Relaxed structures from a DFT study of Ag on W's site at the 1/2⟨111⟩ screw dislocation in W (Im-3m)

They can include metastable forms and reference structures, such as a clean host or a free molecule. Learned potentials proposed many of the starting structures, and made any amorphous part.

The defect in the dipole's cell (AgW692), relaxed in PBEsol with the first 510 atoms held:
693
Lattice="27.0911 -24.573 1.3645 27.0911 24.573 -1.3645 0 0 8.1959" pbc="T T T"
W 27.739 21.22 -1.048
W 14.846 12.286 -0.56
W 38.057 12.286 -0.622
W 18.725 10.058 -0.394
W 34.188 10.056 -0.444
W 18.725 14.513 -0.394
W 34.188 14.516 -0.444
W 18.73 5.598 -0.292
W 22.596 7.825 -0.271
W 30.321 7.82 -0.297
W 26.46 10.053 -0.285
W 22.595 12.285 -0.315
W 30.324 12.285 -0.341
W 26.46 14.517 -0.285
W 22.596 16.746 -0.27
W 30.321 16.75 -0.297
W 30.312 3.35 -0.165
W 26.457 5.587 -0.202
W 26.457 18.983 -0.201
W 30.312 21.222 -0.164
W 18.73 1.13 -0.056
W 9.648 3.382 -0.082
W 22.593 3.359 -0.137
W 44.512 5.593 -0.102
W 26.447 1.117 -0.048
W 26.448 23.455 -0.047
W 40.648 3.377 0.072
W 9.663 7.834 0.073
W 18.719 -3.354 0.215
W 34.16 -3.37 0.227
W 14.889 -1.138 0.218
W 38.027 -1.144 0.23
W 40.638 7.83 0.151
W 47.11 -3.366 0.29
W 13.558 5.616 0.33
W 13.552 10.061 0.293
W 4.501 -1.111 0.377
W 43.255 -1.134 0.372
W 50.966 -1.122 0.412
W 36.764 5.599 0.416
W 36.767 10.057 0.356
W 36.767 14.515 0.355
W 14.84 -5.6 0.491
W 8.349 1.134 0.536
W 47.103 1.11 0.531
W 17.436 7.83 0.506
W 32.897 7.823 0.546
W 17.432 12.285 0.46
W 32.9 12.285 0.502
W 32.897 16.749 0.546
W 38.052 -10.062 0.614
W 38.046 -5.617 0.577
W 21.306 10.056 0.584
W 29.036 10.053 0.603
W 25.172 12.285 0.616
W 21.306 14.514 0.584
W 29.035 14.518 0.603
W 13.577 1.143 0.677
W 36.715 1.137 0.689
W 17.444 3.369 0.681
W 32.885 3.353 0.693
W 21.307 5.595 0.679
W 29.031 5.586 0.688
W 25.172 7.822 0.658
W 25.172 16.748 0.659
W 21.307 18.976 0.68
W 29.031 18.985 0.689
W 10.966 -7.831 0.756
W 41.941 -7.835 0.835
W 10.956 -3.378 0.835
W 25.167 3.355 0.781
W 43.236 3.365 0.773
W 25.166 21.217 0.783
W 21.302 1.125 0.865
W 29.02 1.113 0.852
W 8.365 5.604 0.854
W 43.219 7.826 0.924
W 7.092 -5.594 1.009
W 41.956 -3.383 0.989
W 17.446 -1.116 1.026
W 25.157 -1.118 0.955
W 32.874 -1.131 0.963
W 45.821 -5.601 1.074
W 39.346 1.143 1.141
W 12.257 3.415 1.137
W 39.347 5.603 1.138
W 12.257 7.837 1.137
W 39.348 10.059 1.138
W 49.684 -3.36 1.23
W 7.067 -1.116 1.246
W 17.422 -5.593 1.263
W 36.739 -3.383 1.285
W 45.821 -1.131 1.311
W 16.141 10.059 1.327
W 35.477 12.286 1.317
W 16.141 14.512 1.328
W 36.754 -7.834 1.438
W 13.556 -3.378 1.437
W 3.211 1.126 1.408
W 49.675 1.114 1.422
W 16.149 5.603 1.419
W 35.477 7.826 1.351
W 35.476 16.746 1.351
W 13.547 -12.287 1.528
W 13.547 -7.831 1.515
W 35.459 3.365 1.501
W 20.017 7.828 1.501
W 23.884 10.054 1.53
W 31.611 10.053 1.461
W 20.015 12.285 1.454
W 27.748 12.285 1.518
W 23.884 14.516 1.531
W 31.611 14.518 1.461
W 20.017 16.743 1.502
W 10.935 1.141 1.594
W 41.98 1.137 1.584
W 7.069 3.37 1.591
W 45.81 3.354 1.582
W 23.882 5.591 1.617
W 31.605 5.588 1.551
W 27.747 7.82 1.56
W 27.747 16.75 1.561
W 23.882 18.98 1.618
W 31.605 18.983 1.552
W 40.643 -10.062 1.658
W 40.648 -5.617 1.696
W 16.163 1.133 1.737
W 31.592 1.111 1.744
W 20.019 3.365 1.655
W 27.739 3.351 1.683
W 27.739 21.22 1.684
W 9.673 -5.6 1.781
W 23.876 1.121 1.778
W 27.728 -23.452 1.859
W 44.527 -7.831 1.871
W 20.012 -1.111 1.896
W 27.729 -1.121 1.861
W 35.441 -1.134 1.903
W 10.956 5.617 1.943
W 41.931 5.599 1.859
W 41.928 10.058 1.919
W 44.535 -3.37 2.048
W 40.669 -1.142 2.046
W 5.793 -3.355 2.058
W 16.145 -3.365 2.138
W 9.624 -1.138 2.056
W 38.057 7.83 2.124
W 38.057 12.286 2.11
W 35.455 -5.603 2.22
W 1.929 -1.114 2.218
W 48.393 -1.127 2.232
W 38.048 3.378 2.202
W 14.85 7.834 2.201
W 14.846 12.286 2.172
W 16.128 -7.826 2.288
W 5.783 1.13 2.329
W 52.247 1.117 2.321
W 18.725 10.058 2.338
W 34.188 10.056 2.288
W 18.725 14.513 2.338
W 34.188 14.516 2.288
W 44.537 1.116 2.394
W 14.865 3.382 2.354
W 18.73 5.598 2.44
W 34.182 5.592 2.377
W 30.321 7.82 2.435
W 26.46 10.053 2.447
W 22.595 12.285 2.417
W 30.324 12.285 2.391
W 26.46 14.517 2.447
W 30.321 16.75 2.435
W 39.348 -12.287 2.501
W 12.256 -10.059 2.502
W 39.347 -7.838 2.502
W 12.257 -5.603 2.502
W 39.347 -3.416 2.502
W 12.258 -1.144 2.499
W 26.457 5.587 2.53
W 22.596 7.825 2.461
W 22.596 16.746 2.462
W 26.457 18.983 2.531
W 34.158 1.115 2.613
W 9.648 3.382 2.65
W 22.593 3.359 2.595
W 30.312 3.35 2.567
W 44.512 5.593 2.63
W 30.312 21.222 2.568
W 18.73 1.13 2.676
W 26.447 1.117 2.684
W 26.448 23.455 2.685
W 43.239 -5.604 2.786
W 22.584 -1.114 2.787
W 30.302 -1.126 2.774
W 40.648 3.377 2.804
W 9.663 7.834 2.805
W 8.368 -3.366 2.867
W 18.719 -3.354 2.947
W 40.638 7.83 2.883
W 34.16 -3.37 2.959
W 47.11 -3.366 3.022
W 14.889 -1.138 2.95
W 38.027 -1.144 2.962
W 13.552 10.061 3.025
W 4.501 -1.111 3.109
W 43.255 -1.134 3.104
W 50.966 -1.122 3.144
W 13.558 5.616 3.062
W 36.764 5.599 3.148
W 36.767 10.057 3.088
W 36.767 14.515 3.087
W 14.84 -5.6 3.223
W 17.436 7.83 3.238
W 17.432 12.285 3.192
W 32.9 12.285 3.234
W 38.052 -14.512 3.345
W 14.837 -10.058 3.283
W 38.052 -10.062 3.346
W 38.046 -5.617 3.309
W 8.349 1.134 3.268
W 47.103 1.11 3.263
W 32.897 7.823 3.278
W 21.306 10.056 3.316
W 29.036 10.053 3.335
W 25.172 12.285 3.348
W 21.306 14.514 3.316
W 29.035 14.518 3.335
W 32.897 16.749 3.278
W 13.577 1.143 3.409
W 36.715 1.138 3.421
W 17.444 3.369 3.413
W 32.885 3.353 3.425
W 21.307 5.595 3.411
W 29.031 5.586 3.42
W 25.172 7.822 3.39
W 25.172 16.748 3.391
W 21.307 18.976 3.412
W 29.031 18.985 3.421
W 10.966 -7.831 3.488
W 25.167 3.355 3.513
W 43.236 3.365 3.505
W 25.166 21.217 3.515
W 41.941 -7.835 3.567
W 10.956 -3.378 3.567
W 21.302 1.125 3.597
W 29.02 1.113 3.584
W 8.365 5.604 3.586
W 7.092 -5.594 3.741
W 41.956 -3.383 3.721
W 25.157 -1.118 3.687
W 32.874 -1.131 3.695
W 43.219 7.826 3.656
W 45.821 -5.601 3.806
W 17.446 -1.116 3.758
W 39.346 1.143 3.873
W 12.257 3.415 3.869
W 39.347 5.603 3.87
W 12.257 7.837 3.869
W 39.348 10.059 3.87
W 17.422 -5.593 3.995
W 36.739 -3.383 4.017
W 49.684 -3.36 3.962
W 7.067 -1.116 3.978
W 45.821 -1.131 4.042
W 35.477 12.286 4.049
W 3.211 1.126 4.14
W 35.477 7.826 4.083
W 16.141 10.059 4.059
W 16.141 14.512 4.06
W 35.476 16.746 4.083
W 13.547 -7.831 4.247
W 36.754 -7.834 4.17
W 13.556 -3.378 4.169
W 49.675 1.114 4.154
W 35.459 3.365 4.233
W 16.149 5.603 4.151
W 20.017 7.828 4.233
W 31.611 10.053 4.193
W 20.015 12.285 4.186
W 31.611 14.518 4.193
W 20.017 16.743 4.234
W 13.547 -12.287 4.26
W 10.935 1.141 4.326
W 41.98 1.137 4.316
W 7.069 3.37 4.323
W 45.811 3.354 4.314
W 23.882 5.591 4.349
W 31.605 5.588 4.283
W 27.747 7.82 4.292
W 23.884 10.054 4.262
W 27.748 12.285 4.25
W 23.884 14.516 4.263
W 27.747 16.75 4.293
W 31.605 18.983 4.283
W 40.643 -10.062 4.39
W 40.648 -5.617 4.428
W 20.019 3.365 4.387
W 27.739 3.351 4.415
W 23.882 18.98 4.35
W 27.739 21.22 4.416
W 9.673 -5.6 4.513
W 16.163 1.133 4.469
W 23.876 1.121 4.51
W 31.592 1.111 4.475
W 27.728 -23.452 4.591
W 44.527 -7.831 4.603
W 20.012 -1.111 4.628
W 27.729 -1.121 4.593
W 35.441 -1.134 4.635
W 41.931 5.599 4.591
W 10.956 5.617 4.675
W 41.928 10.058 4.651
W 5.793 -3.355 4.79
W 44.535 -3.37 4.78
W 9.624 -1.138 4.788
W 40.669 -1.142 4.778
W 38.057 12.286 4.842
W 16.145 -3.365 4.87
W 38.048 3.378 4.934
W 14.85 7.834 4.933
W 38.057 7.83 4.856
W 14.846 12.286 4.904
W 16.128 -7.827 5.02
W 35.455 -5.603 4.952
W 1.929 -1.114 4.95
W 48.393 -1.127 4.964
W 34.188 10.056 5.02
W 34.188 14.516 5.02
W 5.783 1.13 5.061
W 44.537 1.116 5.126
W 52.247 1.117 5.053
W 14.865 3.382 5.086
W 34.182 5.592 5.109
W 18.725 10.058 5.07
W 22.595 12.285 5.149
W 30.324 12.285 5.123
W 18.725 14.513 5.07
W 39.348 -12.287 5.233
W 12.256 -10.059 5.234
W 39.347 -7.838 5.234
W 12.257 -5.603 5.234
W 39.347 -3.416 5.234
W 12.258 -1.144 5.231
W 18.73 5.598 5.172
W 22.596 7.825 5.193
W 30.321 7.82 5.167
W 26.46 10.053 5.179
W 26.46 14.517 5.179
W 22.596 16.746 5.194
W 30.321 16.75 5.167
W 34.158 1.115 5.345
W 22.593 3.359 5.327
W 30.312 3.35 5.299
W 26.457 5.587 5.262
W 26.457 18.983 5.263
W 30.312 21.222 5.3
W 18.73 1.13 5.408
W 26.447 1.117 5.416
W 9.648 3.382 5.382
W 44.512 5.593 5.362
W 26.448 23.455 5.417
W 43.239 -5.604 5.518
W 22.584 -1.114 5.519
W 30.302 -1.126 5.506
W 40.648 3.377 5.536
W 9.663 7.834 5.537
W 8.368 -3.366 5.599
W 40.638 7.83 5.615
W 18.719 -3.354 5.679
W 34.16 -3.37 5.691
W 14.889 -1.138 5.682
W 38.027 -1.144 5.694
W 47.11 -3.366 5.754
W 4.501 -1.111 5.841
W 43.255 -1.134 5.836
W 13.558 5.616 5.794
W 13.552 10.061 5.757
W 36.767 10.057 5.819
W 36.767 14.515 5.819
W 50.966 -1.122 5.876
W 36.764 5.599 5.88
W 17.432 12.285 5.924
W 14.837 -10.058 6.015
W 14.84 -5.6 5.955
W 38.046 -5.617 6.041
W 8.349 1.134 6
W 47.103 1.11 5.995
W 17.436 7.83 5.97
W 32.897 7.823 6.01
W 21.306 10.056 6.048
W 32.9 12.285 5.966
W 21.306 14.514 6.048
W 32.897 16.749 6.01
W 38.052 -14.512 6.077
W 38.052 -10.062 6.078
W 13.577 1.143 6.141
W 17.444 3.369 6.145
W 21.307 5.595 6.143
W 25.172 7.822 6.122
W 29.036 10.053 6.067
W 25.172 12.285 6.08
W 29.035 14.518 6.067
W 25.172 16.748 6.123
W 21.307 18.976 6.144
W 10.966 -7.831 6.22
W 36.715 1.138 6.153
W 25.167 3.355 6.245
W 32.885 3.353 6.157
W 43.236 3.365 6.237
W 29.031 5.586 6.152
W 29.031 18.985 6.153
W 25.166 21.217 6.247
W 41.941 -7.835 6.299
W 10.956 -3.378 6.299
W 21.302 1.125 6.329
W 29.02 1.113 6.316
W 8.365 5.604 6.318
W 25.157 -1.118 6.419
W 32.874 -1.131 6.427
W 43.219 7.826 6.388
W 7.092 -5.594 6.473
W 45.821 -5.601 6.538
W 41.956 -3.383 6.453
W 17.446 -1.116 6.49
W 39.346 1.143 6.604
W 12.257 3.415 6.601
W 39.347 5.603 6.602
W 12.257 7.837 6.601
W 39.348 10.059 6.602
W 17.422 -5.593 6.727
W 36.739 -3.383 6.749
W 49.684 -3.36 6.693
W 7.067 -1.116 6.71
W 45.821 -1.131 6.774
W 35.477 7.826 6.815
W 16.141 10.059 6.791
W 35.477 12.286 6.781
W 16.141 14.512 6.792
W 35.476 16.746 6.815
W 36.754 -7.834 6.902
W 13.556 -3.378 6.901
W 3.211 1.126 6.872
W 49.675 1.114 6.886
W 16.149 5.603 6.883
W 31.611 10.053 6.925
W 20.015 12.285 6.918
W 31.611 14.518 6.926
W 13.547 -12.287 6.992
W 13.547 -7.831 6.979
W 41.98 1.137 7.048
W 35.459 3.365 6.965
W 45.81 3.354 7.046
W 31.605 5.588 7.015
W 20.017 7.828 6.965
W 27.747 7.82 7.024
W 23.884 10.054 6.994
W 27.748 12.285 6.982
W 23.884 14.516 6.995
W 20.017 16.743 6.966
W 27.747 16.75 7.025
W 31.605 18.983 7.016
W 40.643 -10.062 7.122
W 10.935 1.141 7.058
W 7.069 3.37 7.055
W 20.019 3.365 7.119
W 27.739 3.351 7.147
W 23.882 5.591 7.081
W 23.882 18.98 7.082
W 9.673 -5.6 7.245
W 40.648 -5.617 7.16
W 16.163 1.133 7.201
W 23.876 1.121 7.242
W 31.592 1.111 7.208
W 27.728 -23.452 7.323
W 44.527 -7.831 7.335
W 27.729 -1.121 7.325
W 41.931 5.599 7.323
W 20.012 -1.111 7.36
W 35.441 -1.134 7.367
W 10.956 5.617 7.407
W 41.928 10.058 7.383
W 5.793 -3.355 7.522
W 44.535 -3.37 7.512
W 9.624 -1.138 7.52
W 40.669 -1.142 7.51
W 16.145 -3.365 7.602
W 38.057 7.83 7.588
W 35.455 -5.603 7.684
W 1.929 -1.114 7.682
W 48.393 -1.127 7.696
W 38.048 3.378 7.666
W 14.85 7.834 7.665
W 16.128 -7.827 7.752
W 5.783 1.13 7.793
W 52.247 1.117 7.785
W 14.865 3.382 7.819
W 34.182 5.592 7.841
W 44.537 1.116 7.858
W 39.348 -12.287 7.966
W 12.256 -10.059 7.966
W 39.347 -7.838 7.966
W 12.257 -5.603 7.966
W 39.347 -3.416 7.966
W 12.258 -1.144 7.963
W 34.158 1.115 8.077
W 43.239 -5.604 8.25
W 30.302 -1.126 8.238
W 8.368 -3.366 8.331
W 22.584 -1.114 8.251
W 14.837 -10.058 8.748
W 38.052 -14.512 8.809
W 4.494 3.365 0.619
W 47.09 5.589 0.723
W 29.012 -3.358 1.044
W 25.147 -18.984 1.107
W 25.147 -5.588 1.108
W 21.292 -3.351 1.072
W 32.875 -18.974 1.198
W 21.284 -16.752 1.203
W 29.013 -16.755 1.175
W 25.154 -14.499 1.204
W 21.272 -12.286 1.247
W 28.984 -12.286 1.239
W 25.154 -10.073 1.205
W 21.284 -7.821 1.204
W 29.013 -7.817 1.175
W 32.875 -5.598 1.199
W 32.879 -14.513 1.301
W 32.879 -10.059 1.301
W 17.415 -14.517 1.351
W 17.415 -10.056 1.35
W 36.758 -12.287 1.467
W 23.865 -21.221 1.955
W 27.722 -18.98 2.021
W 27.722 -5.591 2.022
W 23.865 -3.352 1.956
W 31.585 -3.365 1.985
W 23.856 -16.755 2.073
W 31.587 -16.744 2.138
W 27.739 -14.556 2.094
W 23.817 -12.286 2.111
W 27.739 -10.016 2.095
W 23.856 -7.817 2.074
W 31.587 -7.829 2.139
W 19.999 -5.589 2.088
W 19.994 -14.518 2.178
W 31.594 -12.286 2.182
W 19.994 -10.054 2.178
W 35.464 -14.513 2.311
W 16.127 -12.286 2.322
W 35.464 -10.06 2.312
W 48.383 3.351 2.438
W 26.437 -21.218 2.856
W 26.438 -3.355 2.858
W 22.573 -18.987 2.951
W 30.297 -18.978 2.958
W 26.432 -16.754 2.978
W 22.565 -14.52 3.036
Ag 26.445 -12.286 3.024
W 22.565 -10.051 3.036
W 26.432 -7.818 2.979
W 22.573 -5.586 2.952
W 30.298 -5.595 2.959
W 18.707 -16.75 3.093
W 34.168 -16.743 3.133
W 30.301 -14.517 3.056
W 18.704 -12.286 3.135
W 30.301 -10.055 3.056
W 18.707 -7.823 3.093
W 34.168 -7.831 3.134
W 34.174 -12.286 3.18
W 4.494 3.366 3.35
W 47.089 5.588 3.455
W 29.011 -21.214 3.774
W 25.148 -18.984 3.839
W 25.147 -5.588 3.84
W 21.292 -3.351 3.803
W 29.011 -3.359 3.776
W 32.874 -18.973 3.93
W 21.283 -16.751 3.935
W 29.011 -16.75 3.913
W 25.123 -14.553 3.933
W 25.123 -10.019 3.934
W 21.283 -7.821 3.936
W 29.011 -7.822 3.914
W 32.874 -5.599 3.931
W 32.879 -14.514 4.033
W 21.277 -12.286 3.984
W 29.053 -12.286 3.97
W 32.879 -10.059 4.033
W 17.416 -14.517 4.082
W 17.417 -10.056 4.082
W 36.759 -12.287 4.199
W 23.865 -21.222 4.687
W 23.865 -3.35 4.688
W 31.585 -3.366 4.716
W 27.722 -18.98 4.753
W 23.853 -16.758 4.811
W 27.708 -14.497 4.825
W 23.879 -12.286 4.838
W 27.708 -10.075 4.826
W 23.853 -7.813 4.812
W 19.998 -5.587 4.82
W 27.723 -5.592 4.754
W 31.586 -16.744 4.87
W 19.993 -14.518 4.91
W 31.599 -12.286 4.921
W 19.993 -10.055 4.91
W 31.587 -7.828 4.871
W 35.465 -14.513 5.043
W 35.466 -10.06 5.044
W 16.128 -12.286 5.054
W 48.383 3.351 5.17
W 26.438 -21.217 5.588
W 26.438 -3.356 5.59
W 22.572 -18.988 5.683
W 30.298 -18.978 5.691
W 26.435 -16.753 5.714
W 26.435 -7.819 5.714
W 22.572 -5.585 5.684
W 30.298 -5.594 5.692
W 18.708 -16.749 5.825
W 22.564 -14.518 5.771
W 30.3 -14.519 5.791
W 26.433 -12.286 5.794
W 22.564 -10.053 5.771
W 30.301 -10.053 5.791
W 18.708 -7.824 5.825
W 34.168 -16.742 5.865
W 18.703 -12.286 5.869
W 34.173 -12.286 5.913
W 34.168 -7.831 5.866
W 4.494 3.366 6.082
W 47.09 5.589 6.187
W 29.011 -21.214 6.506
W 21.292 -3.351 6.535
W 29.011 -3.359 6.508
W 25.146 -18.985 6.57
W 29.005 -16.74 6.637
W 29.005 -7.832 6.638
W 25.146 -5.587 6.571
W 32.875 -18.973 6.662
W 21.283 -16.753 6.667
W 25.141 -14.521 6.653
W 21.288 -12.286 6.709
W 29.016 -12.286 6.688
W 25.141 -10.05 6.654
W 21.283 -7.819 6.667
W 32.875 -5.599 6.663
W 17.416 -14.517 6.814
W 32.881 -14.513 6.765
W 17.416 -10.056 6.814
W 32.881 -10.06 6.765
W 36.758 -12.287 6.931
W 23.866 -21.221 7.419
W 23.866 -3.351 7.42
W 31.585 -3.366 7.448
W 27.724 -18.982 7.485
W 23.861 -16.745 7.545
W 23.861 -7.827 7.546
W 27.724 -5.59 7.486
W 31.587 -16.746 7.602
W 19.991 -14.518 7.642
W 27.722 -14.522 7.572
W 23.851 -12.286 7.586
W 19.992 -10.055 7.643
W 27.722 -10.05 7.573
W 31.588 -7.827 7.603
W 19.998 -5.589 7.552
W 31.582 -12.286 7.654
W 35.463 -14.513 7.775
W 16.127 -12.286 7.786
W 35.464 -10.06 7.776
W 48.383 3.351 7.902
W 26.438 -21.217 8.32
W 26.438 -3.356 8.322
W 22.572 -18.987 8.414
W 30.298 -18.978 8.421
W 26.43 -16.753 8.439
W 26.431 -12.286 8.448
W 26.43 -7.819 8.44
W 22.573 -5.585 8.415
W 30.298 -5.595 8.422
W 22.567 -14.522 8.496
W 30.302 -14.515 8.517
W 30.302 -10.057 8.517
W 22.567 -10.05 8.497
W 18.708 -16.749 8.557
W 34.168 -16.742 8.597
W 18.703 -12.286 8.6
W 34.174 -12.286 8.643
W 18.708 -7.824 8.557
W 34.168 -7.831 8.598
W 29.012 -21.215 9.238

The defect in the perfect supercell (AgW215), relaxed in PBEsol with the first 36 atoms held:
216
Lattice="20.6059 0 -0.9107 11.5908 20.0759 0 0 0 8.1959" pbc="T T T"
W 7.727 8.923 0
W 11.591 11.153 0
W 23.182 13.384 0
W 19.318 15.615 0
W 10.303 8.923 0.911
W 6.439 11.153 0.911
W 18.03 13.384 0.911
W 21.894 15.615 0.911
W 9.015 6.692 1.821
W 9.015 11.153 1.821
W 20.606 13.384 1.821
W 20.606 17.845 1.821
W 7.727 8.923 2.732
W 11.591 11.153 2.732
W 23.182 13.384 2.732
W 19.318 15.615 2.732
W 10.303 8.923 3.643
W 6.439 11.153 3.643
W 18.03 13.384 3.643
W 21.894 15.615 3.643
W 9.015 6.692 4.553
W 9.015 11.153 4.553
W 20.606 13.384 4.553
W 20.606 17.845 4.553
W 7.727 8.923 5.464
W 11.591 11.153 5.464
W 23.182 13.384 5.464
W 19.318 15.615 5.464
W 10.303 8.923 6.375
W 6.439 11.153 6.375
W 18.03 13.384 6.375
W 21.894 15.615 6.375
W 9.015 6.692 7.285
W 9.015 11.153 7.285
W 20.606 13.384 7.285
W 20.606 17.845 7.285
W 7.727 0 0
W 15.45 -0.001 0
W 3.869 2.23 -0.005
W 11.592 2.231 -0.002
Ag 19.318 2.228 -0.002
W 7.727 4.461 0
W 15.451 4.464 -0.001
W 3.864 6.692 0
W 11.591 6.692 0
W 19.318 6.694 -0.001
W 15.454 8.923 0
W 23.182 8.924 -0.001
W 19.318 11.153 -0.001
W 7.727 13.384 -0.001
W 15.454 13.383 0
W 11.591 15.614 0.001
W 27.045 15.613 0.001
W 15.454 17.846 0
W 23.181 17.846 0
W 10.303 0 0.91
W 6.439 2.231 0.911
W 14.162 2.231 0.914
W 2.58 4.463 0.91
W 10.303 4.461 0.91
W 18.011 4.499 0.921
W 6.44 6.692 0.91
W 14.167 6.692 0.909
W 21.895 6.695 0.913
W 18.03 8.923 0.909
W 14.167 11.154 0.91
W 21.894 11.154 0.911
W 10.303 13.384 0.911
W 25.758 13.385 0.909
W 14.167 15.614 0.91
W 10.303 17.843 0.911
W 18.03 17.845 0.91
W 25.757 17.846 0.91
W 29.599 20.043 0.923
W 14.17 20.074 0.91
W 5.152 0 1.821
W 12.879 0.001 1.821
W 20.595 0.021 1.805
W 1.328 2.232 1.833
W 9.016 2.231 1.82
W 16.763 2.232 1.807
W 20.596 4.444 1.807
W 5.152 4.462 1.82
W 12.879 4.461 1.822
W 16.738 6.698 1.822
W 5.152 8.922 1.821
W 12.877 8.925 1.821
W 20.606 8.922 1.82
W 16.742 11.154 1.821
W 24.469 11.153 1.822
W 12.879 13.384 1.822
W 9.015 15.615 1.821
W 16.742 15.615 1.821
W 24.468 15.614 1.821
W 12.88 17.841 1.825
W 28.328 17.838 1.823
W 7.729 0 2.732
W 15.45 0.001 2.734
W 3.871 2.23 2.733
W 11.59 2.231 2.732
W 7.728 4.461 2.732
W 15.451 4.462 2.734
W 3.864 6.692 2.731
W 11.591 6.692 2.732
W 19.32 6.696 2.734
W 15.453 8.924 2.733
W 23.183 8.924 2.731
W 19.318 11.153 2.731
W 7.727 13.382 2.732
W 15.454 13.384 2.732
W 11.591 15.616 2.732
W 27.044 15.614 2.734
W 15.454 17.845 2.732
W 23.182 17.846 2.732
W 19.315 2.231 2.768
W 10.303 0 3.642
W 6.442 2.231 3.643
W 14.172 2.231 3.639
W 2.579 4.465 3.645
W 10.303 4.462 3.642
W 18.028 4.465 3.64
W 6.439 6.691 3.642
W 14.166 6.695 3.642
W 21.892 6.686 3.638
W 18.03 8.924 3.641
W 14.167 11.153 3.643
W 21.893 11.153 3.642
W 10.302 13.385 3.643
W 25.758 13.385 3.642
W 14.166 15.614 3.642
W 10.304 17.843 3.646
W 18.03 17.846 3.642
W 25.757 17.844 3.642
W 14.169 20.072 3.645
W 29.618 20.073 3.642
W 12.875 17.852 4.549
W 5.152 0.001 4.552
W 12.878 0.001 4.554
W 1.293 2.231 4.551
W 9.015 2.231 4.553
W 16.737 2.232 4.554
W 5.152 4.46 4.552
W 12.878 4.46 4.553
W 20.609 4.465 4.552
W 16.746 6.685 4.557
W 5.152 8.921 4.553
W 12.878 8.922 4.554
W 20.608 8.925 4.553
W 16.743 11.154 4.553
W 24.469 11.153 4.554
W 12.878 13.384 4.553
W 9.014 15.613 4.553
W 16.743 15.615 4.553
W 24.469 15.616 4.554
W 28.336 17.852 4.557
W 19.322 2.232 5.425
W 7.728 0 5.464
W 3.858 2.231 5.466
W 11.589 2.231 5.463
W 7.727 4.461 5.463
W 15.452 4.466 5.46
W 3.864 6.694 5.464
W 11.591 6.692 5.464
W 19.317 6.695 5.459
W 15.455 8.924 5.464
W 23.183 8.924 5.461
W 19.319 11.152 5.464
W 7.728 13.384 5.464
W 15.454 13.385 5.463
W 11.591 15.614 5.465
W 27.045 15.613 5.464
W 15.455 17.842 5.464
W 23.182 17.846 5.464
W 11.593 20.073 5.465
W 27.043 20.073 5.461
W 2.579 0 6.371
W 10.302 0 6.374
W 18.041 0.019 6.388
W 6.441 2.23 6.373
W 14.159 2.231 6.372
W 21.873 2.23 6.388
W 18.042 4.441 6.388
W 2.58 4.461 6.371
W 10.302 4.462 6.374
W 6.439 6.692 6.375
W 14.167 6.693 6.374
W 21.899 6.699 6.372
W 18.03 8.921 6.374
W 14.167 11.153 6.375
W 21.894 11.155 6.374
W 10.303 13.384 6.375
W 25.757 13.384 6.374
W 14.168 15.613 6.373
W 10.301 17.842 6.372
W 18.029 17.846 6.374
W 25.758 17.846 6.375
W 5.151 0.001 7.284
W 12.879 0 7.285
W 9.014 2.231 7.286
W 16.702 2.231 7.273
W 5.152 4.461 7.284
W 12.879 4.462 7.285
W 20.627 4.495 7.272
W 16.741 6.696 7.281
W 5.153 8.924 7.285
W 12.879 8.923 7.285
W 20.606 8.922 7.285
W 16.742 11.154 7.285
W 24.469 11.152 7.287
W 12.879 13.383 7.285
W 9.015 15.616 7.286
W 16.744 15.613 7.285
W 24.469 15.615 7.285
W 12.883 17.839 7.283
W 28.332 17.843 7.282
W 11.611 20.038 8.183
